Relaxed structures from a DFT study of cyclo[CCHCHCHCH] adsorbed on Ru(10-15)

They can include metastable forms and reference structures, such as a clean host or a free molecule. Learned potentials proposed many of the starting structures, and made any amorphous part.

A slab (C5H4Ru80), relaxed in rev-vdW-DF2 with the first 40 atoms held:
89
Lattice="12.5651 0 0 -1.1695 10.7792 0 0 0 22.5" pbc="T T F"
Ru 6.883 0.747 6
Ru 6.591 3.442 6
Ru 6.299 6.136 6
Ru 6.006 8.831 6
Ru 0.308 0.034 6.134
Ru 0.016 2.728 6.134
Ru -0.276 5.423 6.134
Ru -0.569 8.118 6.134
Ru 4.544 1.856 6.804
Ru 4.252 4.551 6.804
Ru 3.96 7.246 6.804
Ru 3.667 9.941 6.804
Ru 10.535 1.143 6.937
Ru 10.242 3.838 6.937
Ru 9.95 6.533 6.937
Ru 9.657 9.227 6.937
Ru 2.498 0.271 7.607
Ru 2.205 2.966 7.607
Ru 1.913 5.661 7.607
Ru 1.621 8.355 7.607
Ru 8.196 2.252 7.741
Ru 7.903 4.947 7.741
Ru 7.611 7.642 7.741
Ru 7.318 10.337 7.741
Ru 0.159 1.381 8.411
Ru -0.134 4.075 8.411
Ru -0.426 6.77 8.411
Ru -0.718 9.465 8.411
Ru 6.149 0.667 8.544
Ru 5.857 3.362 8.544
Ru 5.564 6.057 8.544
Ru 5.272 8.752 8.544
Ru 10.385 2.49 9.214
Ru 10.092 5.185 9.214
Ru 9.8 7.88 9.214
Ru 9.508 10.574 9.214
Ru 3.81 1.777 9.348
Ru 3.518 4.471 9.348
Ru 3.225 7.166 9.348
Ru 2.933 9.861 9.348
Ru 8.337 0.905 10.02
Ru 8.062 3.595 10.019
Ru 7.762 6.295 10.009
Ru 7.476 8.997 10.018
Ru 1.766 0.188 10.108
Ru 1.474 2.889 10.106
Ru 1.183 5.58 10.109
Ru 0.893 8.277 10.109
Ru 5.986 2.014 10.787
Ru 5.707 4.717 10.792
Ru 5.414 7.396 10.795
Ru 5.11 10.099 10.787
Ru 11.982 1.3 10.942
Ru 11.672 3.992 10.947
Ru 11.384 6.688 10.933
Ru 11.087 9.383 10.947
Ru 3.927 0.419 11.636
Ru 3.637 3.128 11.643
Ru 3.344 5.821 11.63
Ru 3.055 8.506 11.641
Ru 9.333 5.119 11.732
Ru 9.043 7.78 11.733
Ru 9.635 2.421 11.762
Ru 8.761 10.48 11.762
Ru 1.616 1.541 12.322
Ru 1.3 4.231 12.329
Ru 0.991 6.925 12.316
Ru 0.713 9.613 12.33
Ru 7.221 3.544 12.463
Ru 6.966 6.209 12.473
Ru 6.644 8.868 12.462
Ru 7.5 0.816 12.559
Ru 12.009 2.653 13.129
Ru 11.621 5.386 13.091
Ru 11.333 8.009 13.09
Ru 11.131 10.762 13.128
Ru 5.297 1.942 13.23
Ru 5.013 4.639 13.23
Ru 4.724 7.325 13.233
Ru 4.423 10.018 13.232
C 9.188 0.997 13.664
C 9.805 2.245 14.143
C 8.884 10.683 14.139
H 9.227 3.145 14.362
H 8.509 9.681 14.355
C 11.163 0.47 14.894
C 11.009 1.922 14.896
H 11.385 2.55 15.711
H 10.492 10.711 15.707

A slab (C5H4Ru80), relaxed in rev-vdW-DF2 with the first 40 atoms held:
89
Lattice="12.5651 0 0 -1.1695 10.7792 0 0 0 22.5" pbc="T T F"
Ru 6.883 0.747 6
Ru 6.591 3.442 6
Ru 6.299 6.136 6
Ru 6.006 8.831 6
Ru 0.308 0.034 6.134
Ru 0.016 2.728 6.134
Ru -0.276 5.423 6.134
Ru -0.569 8.118 6.134
Ru 4.544 1.856 6.804
Ru 4.252 4.551 6.804
Ru 3.96 7.246 6.804
Ru 3.667 9.941 6.804
Ru 10.535 1.143 6.937
Ru 10.242 3.838 6.937
Ru 9.95 6.533 6.937
Ru 9.657 9.227 6.937
Ru 2.498 0.271 7.607
Ru 2.205 2.966 7.607
Ru 1.913 5.661 7.607
Ru 1.621 8.355 7.607
Ru 8.196 2.252 7.741
Ru 7.903 4.947 7.741
Ru 7.611 7.642 7.741
Ru 7.318 10.337 7.741
Ru 0.159 1.381 8.411
Ru -0.134 4.075 8.411
Ru -0.426 6.77 8.411
Ru -0.718 9.465 8.411
Ru 6.149 0.667 8.544
Ru 5.857 3.362 8.544
Ru 5.564 6.057 8.544
Ru 5.272 8.752 8.544
Ru 10.385 2.49 9.214
Ru 10.092 5.185 9.214
Ru 9.8 7.88 9.214
Ru 9.508 10.574 9.214
Ru 3.81 1.777 9.348
Ru 3.518 4.471 9.348
Ru 3.225 7.166 9.348
Ru 2.933 9.861 9.348
Ru 8.349 0.912 10.012
Ru 8.054 3.602 10.007
Ru 7.765 6.296 10.01
Ru 7.472 8.99 10.013
Ru 1.758 0.19 10.119
Ru 1.473 2.881 10.126
Ru 1.186 5.576 10.114
Ru 0.892 8.276 10.119
Ru 6.001 2.014 10.794
Ru 5.713 4.71 10.792
Ru 5.418 7.403 10.796
Ru 5.126 10.1 10.793
Ru 11.674 4.006 10.896
Ru 11.378 6.69 10.937
Ru 11.964 1.301 10.965
Ru 11.086 9.383 10.957
Ru 3.629 3.121 11.644
Ru 3.346 5.813 11.641
Ru 3.054 8.501 11.639
Ru 3.921 0.423 11.653
Ru 9.638 2.424 11.72
Ru 9.339 5.094 11.739
Ru 9.041 7.792 11.73
Ru 8.743 10.488 11.715
Ru 1.605 1.548 12.324
Ru 1.26 4.202 12.329
Ru 0.983 6.925 12.322
Ru 0.733 9.582 12.312
Ru 7.542 0.821 12.47
Ru 7.254 3.513 12.471
Ru 6.964 6.209 12.473
Ru 6.669 8.902 12.471
Ru 11.585 5.333 13.074
Ru 11.335 7.995 13.084
Ru 5.319 1.942 13.229
Ru 11.92 2.704 13.151
Ru 5.026 4.632 13.227
Ru 4.736 7.328 13.231
Ru 4.445 10.025 13.227
Ru 11.012 10.679 13.265
H 9.69 0.751 14.684
C 11.834 1.471 14.783
C 10.736 0.523 14.875
C 0.457 0.715 15.155
H 1.461 1.126 15.24
C 10.075 10.013 15.235
H 9.482 9.112 15.382
C -1.074 10.13 15.418
H -0.403 9.339 15.749

A slab (C5H4Ru80), relaxed in rev-vdW-DF2 with the first 40 atoms held:
89
Lattice="12.5651 0 0 -1.1695 10.7792 0 0 0 22.5" pbc="T T F"
Ru 6.883 0.747 6
Ru 6.591 3.442 6
Ru 6.299 6.136 6
Ru 6.006 8.831 6
Ru 0.308 0.034 6.134
Ru 0.016 2.728 6.134
Ru -0.276 5.423 6.134
Ru -0.569 8.118 6.134
Ru 4.544 1.856 6.804
Ru 4.252 4.551 6.804
Ru 3.96 7.246 6.804
Ru 3.667 9.941 6.804
Ru 10.535 1.143 6.937
Ru 10.242 3.838 6.937
Ru 9.95 6.533 6.937
Ru 9.657 9.227 6.937
Ru 2.498 0.271 7.607
Ru 2.205 2.966 7.607
Ru 1.913 5.661 7.607
Ru 1.621 8.355 7.607
Ru 8.196 2.252 7.741
Ru 7.903 4.947 7.741
Ru 7.611 7.642 7.741
Ru 7.318 10.337 7.741
Ru 0.159 1.381 8.411
Ru -0.134 4.075 8.411
Ru -0.426 6.77 8.411
Ru -0.718 9.465 8.411
Ru 6.149 0.667 8.544
Ru 5.857 3.362 8.544
Ru 5.564 6.057 8.544
Ru 5.272 8.752 8.544
Ru 10.385 2.49 9.214
Ru 10.092 5.185 9.214
Ru 9.8 7.88 9.214
Ru 9.508 10.574 9.214
Ru 3.81 1.777 9.348
Ru 3.518 4.471 9.348
Ru 3.225 7.166 9.348
Ru 2.933 9.861 9.348
Ru 8.344 0.905 10.014
Ru 8.052 3.601 10.022
Ru 7.763 6.298 10.006
Ru 7.473 8.989 10.006
Ru 1.763 0.19 10.109
Ru 1.473 2.891 10.113
Ru 1.178 5.583 10.108
Ru 0.889 8.276 10.11
Ru 5.977 2.015 10.832
Ru 5.705 4.713 10.793
Ru 5.423 7.402 10.785
Ru 5.12 10.107 10.781
Ru 11.97 1.297 10.932
Ru 11.674 3.996 10.931
Ru 11.386 6.692 10.933
Ru 11.092 9.383 10.933
Ru 3.913 0.423 11.629
Ru 3.632 3.129 11.615
Ru 3.336 5.813 11.647
Ru 9.613 2.409 11.746
Ru 9.329 5.108 11.745
Ru 9.049 7.799 11.738
Ru 3.046 8.523 11.654
Ru 8.757 10.489 11.736
Ru 1.569 1.534 12.312
Ru 1.277 4.232 12.318
Ru 0.991 6.929 12.325
Ru 0.699 9.619 12.324
Ru 7.589 0.791 12.457
Ru 7.296 3.526 12.464
Ru 6.968 6.202 12.474
Ru 6.669 8.919 12.461
Ru 11.881 2.652 13.076
Ru 11.591 5.349 13.077
Ru 11.305 8.044 13.08
Ru 11.01 10.74 13.079
Ru 4.737 7.347 13.216
Ru 4.451 9.993 13.209
Ru 5.006 4.803 13.29
Ru 5.313 1.887 13.399
H 2.83 2.796 14.805
C 4.98 3.509 14.847
C 3.876 2.572 15.003
C 6.174 2.78 15.252
H 7.177 3.199 15.327
C 4.389 1.312 15.418
H 3.802 0.413 15.601
C 5.811 1.433 15.569
H 6.485 0.65 15.911
